Relaxed crystal structures

Al2(CN2)3 (R-3c), relaxed in r2SCAN:
{"group": "R-3c", "cell": {"a": 5.429, "c": 27.472}, "sites": [["Al", "12c", 0, 0, 0.1652], ["C", "18e", 0.3137, 0, 0.25], ["N", "36f", 0.001, 0.3874, 0.54]]}

Ga2(CN2)3 (R-3c), relaxed in r2SCAN:
{"group": "R-3c", "cell": {"a": 5.589, "c": 27.787}, "sites": [["Ga", "12c", 0, 0, 0.1642], ["C", "18e", 0.3113, 0, 0.25], ["N", "36f", -0.0009, 0.3882, 0.5405]]}

Sn2(CN2)3 (R-3c), relaxed in r2SCAN:
{"group": "R-3c", "cell": {"a": 8.973, "c": 15.047}, "sites": [["Sn", "12c", 0, 0, 0.1538], ["C", "18e", 0.3833, 0, 0.25], ["N", "36f", 0.4495, 0.1552, 0.2411]]}

Sn2(CN2)3 (R3c), relaxed in r2SCAN:
{"group": "R3c", "cell": {"a": 6.408, "c": 28.761}, "sites": [["Sn", "6a", 0, 0, 0.165], ["Sn", "6a", 0, 0, 0.3395], ["C", "18b", 0.2264, -0.0944, 0.2502], ["N", "18b", -0.0963, 0.2765, 0.5423], ["N", "18b", -0.0095, -0.4569, 0.4596]]}

Si2C3H6 (R-3c), relaxed in r2SCAN:
{"group": "R-3c", "cell": {"a": 5.609, "c": 21.149}, "sites": [["Si", "12c", 0, 0, 0.0559], ["C", "18e", 0.355, 0, 0.25], ["H", "36f", 0.2049, -0.0575, 0.2884]]}

Cd3(CO3)2 (R-3c), relaxed in r2SCAN:
{"group": "R-3c", "cell": {"a": 7.15, "c": 21.762}, "sites": [["C", "12c", 0, 0, 0.1327], ["Cd", "18e", 0.2328, 0, 0.25], ["O", "36f", 0.1219, 0.2063, 0.1344]]}

Cd3(CO3)2 (P-1), relaxed in r2SCAN:
{"group": "P-1", "cell": {"a": 9.256, "b": 8.777, "c": 8.668, "alpha": 42.77, "beta": 44.36, "gamma": 46.05}, "sites": [["C", "2i", 0.1499, 0.1459, 0.0618], ["C", "2i", 0.3425, 0.3893, 0.3975], ["Cd", "2i", 0.414, -0.0854, 0.3229], ["Cd", "2i", 0.2619, 0.4207, 0.057], ["Cd", "2i", 0.0633, 0.1821, 0.5864], ["O", "2i", 0.2442, 0.3015, -0.1132], ["O", "2i", -0.0403, 0.1988, 0.1016], ["O", "2i", 0.2421, -0.07, 0.2031], ["O", "2i", 0.2875, 0.2064, 0.5964], ["O", "2i", 0.508, 0.4046, 0.3383], ["O", "2i", 0.2387, 0.5578, 0.2554]]}

Bi2(CN2)3 (R-3c), relaxed in r2SCAN:
{"group": "R-3c", "cell": {"a": 6.813, "c": 29.616}, "sites": [["Bi", "12c", 0, 0, 0.1621], ["C", "18e", 0.2749, 0, 0.25], ["N", "36f", -0.0276, 0.3956, 0.5439]]}

La2(CN2)3 (R-3c), relaxed in r2SCAN:
{"group": "R-3c", "cell": {"a": 6.986, "c": 30.285}, "sites": [["La", "12c", 0, 0, 0.1604], ["C", "18e", 0.2793, 0, 0.25], ["N", "36f", -0.017, 0.4104, 0.5459]]}
